Relaxed point defects in Zr2FeAl3 (R-3m)

Each is one defect in a periodic cell, named by the atoms that it adds and removes. Nearby atoms may have rearranged, and its site needn't be the most stable one. Unless it was free, the lattice is the bulk crystal's, which may come from another functional.

One Zr vacancy (Al24Fe8Zr15, net moment 17.1 μB), relaxed in r2SCAN:
47
Lattice="-5.2775 3.047 8.451 -5.2775 -3.047 -8.451 0 -6.0939 8.451" pbc="T T T"
Al -5.277 -7.626 -2.09
Al -9.243 -0.757 -2.09
Al -1.312 -0.757 -2.09
Zr -5.277 -3.047 -0.711
Zr -5.277 -6.097 0.522
Zr -7.919 -1.522 0.522
Zr -2.636 -1.522 0.522
Al -7.903 -6.094 2.112
Al -2.652 -6.094 2.112
Al -9.229 -3.798 2.112
Al -6.589 -3.804 2.084
Al -3.966 -3.804 2.084
Al -1.326 -3.798 2.112
Al -5.277 -1.532 2.084
Al -6.603 0.751 2.112
Al -3.952 0.751 2.112
Zr -5.277 -6.212 3.757
Zr -8.019 -1.464 3.757
Zr -2.536 -1.464 3.757
Fe -5.277 -3.047 4.21
Zr -7.909 -4.566 4.727
Zr -2.646 -4.566 4.727
Zr -5.277 -0.009 4.727
Al -5.277 -4.569 6.316
Al -6.596 -2.286 6.316
Al -3.959 -2.286 6.316
Al -6.624 -6.821 6.366
Al -3.931 -6.821 6.366
Al -9.22 -2.326 6.366
Al -1.335 -2.326 6.366
Al -7.873 0.006 6.366
Al -2.682 0.006 6.366
Zr -7.904 -4.564 7.943
Zr -2.651 -4.564 7.943
Zr -5.277 -0.014 7.943
Fe -5.277 -6.065 8.451
Fe -7.891 -1.538 8.451
Fe -2.664 -1.538 8.451
Zr -5.277 -3.047 8.965
Al -9.233 -5.331 10.534
Al -1.322 -5.331 10.534
Al -5.277 1.521 10.534
Zr -5.277 -3.047 12.167
Fe -7.868 -4.542 12.682
Fe -2.687 -4.542 12.682
Fe -5.277 -0.056 12.682
Fe -5.277 -3.047 16.897

One Fe vacancy (Al24Fe7Zr16, net moment 8.9 μB), relaxed in r2SCAN:
47
Lattice="-5.2775 3.047 8.451 -5.2775 -3.047 -8.451 0 -6.0939 8.451" pbc="T T T"
Fe -2.639 -1.523 -4.226
Zr -5.277 -3.047 -3.742
Al -5.277 -7.609 -2.102
Al -6.591 -5.326 -2.118
Al -3.964 -5.326 -2.118
Al -7.908 -3.045 -2.118
Al -2.647 -3.045 -2.118
Al -9.228 -0.766 -2.102
Al -6.595 -0.77 -2.118
Al -3.96 -0.77 -2.118
Al -1.327 -0.766 -2.102
Zr -5.277 -3.047 -0.51
Fe -2.639 -4.57 0
Fe -5.277 0 0
Zr -5.277 -6.042 0.518
Zr -7.872 -1.549 0.518
Zr -2.683 -1.549 0.518
Al -6.598 -3.809 2.122
Al -3.957 -3.809 2.122
Al -5.277 -1.522 2.122
Zr -5.277 -6.102 3.692
Zr -7.924 -1.519 3.692
Zr -2.631 -1.519 3.692
Fe -5.277 -3.047 4.226
Fe 0 -3.047 4.226
Fe -2.639 1.523 4.226
Zr -7.924 -4.575 4.759
Zr -2.631 -4.575 4.759
Zr -5.277 0.008 4.759
Al -5.277 -4.572 6.329
Al -6.598 -2.285 6.329
Al -3.957 -2.285 6.329
Zr -7.872 -4.545 7.933
Zr -2.683 -4.545 7.933
Zr -5.277 -0.052 7.933
Fe -2.639 -1.523 8.451
Zr -5.277 -3.047 8.961
Al -9.228 -5.328 10.553
Al -6.595 -5.324 10.569
Al -3.96 -5.324 10.569
Al -1.327 -5.328 10.553
Al -7.908 -3.049 10.569
Al -2.647 -3.049 10.569
Al -6.591 -0.768 10.569
Al -3.964 -0.768 10.569
Al -5.277 1.515 10.553
Zr -5.277 -3.047 12.193

One Al vacancy (Al23Fe8Zr16, net moment 12.1 μB), relaxed in r2SCAN:
47
Lattice="-5.2775 3.047 8.451 -5.2775 -3.047 -8.451 0 -6.0939 8.451" pbc="T T T"
Zr -5.312 -3.045 -3.72
Al -3.939 -5.264 -2.105
Al -3.939 -0.83 -2.12
Zr -5.312 -3.049 -0.506
Fe -2.639 -4.546 -0.009
Fe -5.262 -0.01 -0.007
Fe -0.016 -0.01 -0.007
Zr -5.274 -6.084 0.505
Zr -7.916 -1.527 0.518
Zr -2.639 -1.538 0.504
Al -3.96 -8.379 2.105
Al -2.639 -6.094 2.113
Al -9.234 -3.807 2.121
Al -6.598 -3.807 2.121
Al -3.96 -3.809 2.12
Al -1.317 -3.809 2.12
Al -5.277 -1.523 2.113
Al 0 -1.523 2.113
Zr -5.274 -6.104 3.721
Zr -7.916 -1.509 3.721
Zr -2.639 -1.52 3.707
Fe -7.916 -7.611 4.221
Fe -10.539 -3.037 4.232
Fe -5.293 -3.037 4.232
Fe -7.916 1.499 4.235
Zr -7.916 -4.554 4.745
Zr -2.639 -4.564 4.734
Zr -5.243 0.002 4.731
Al -9.233 -6.845 6.342
Al -6.599 -6.845 6.342
Al -5.277 -4.57 6.338
Al 0 -4.57 6.338
Al -3.956 -2.296 6.335
Al -1.322 -2.296 6.335
Al -6.616 -2.217 6.346
Al -2.639 0 6.338
Al -6.616 2.217 6.331
Zr -7.916 -4.577 7.942
Zr -2.639 -4.587 7.932
Zr -5.243 -0.002 7.945
Fe -2.639 -1.53 8.456
Zr -5.281 -3.037 8.956
Al -6.595 -5.332 10.556
Al -3.957 -5.334 10.556
Al -1.321 -5.334 10.556
Al -2.639 -3.047 10.564
Zr -5.281 -3.057 12.172
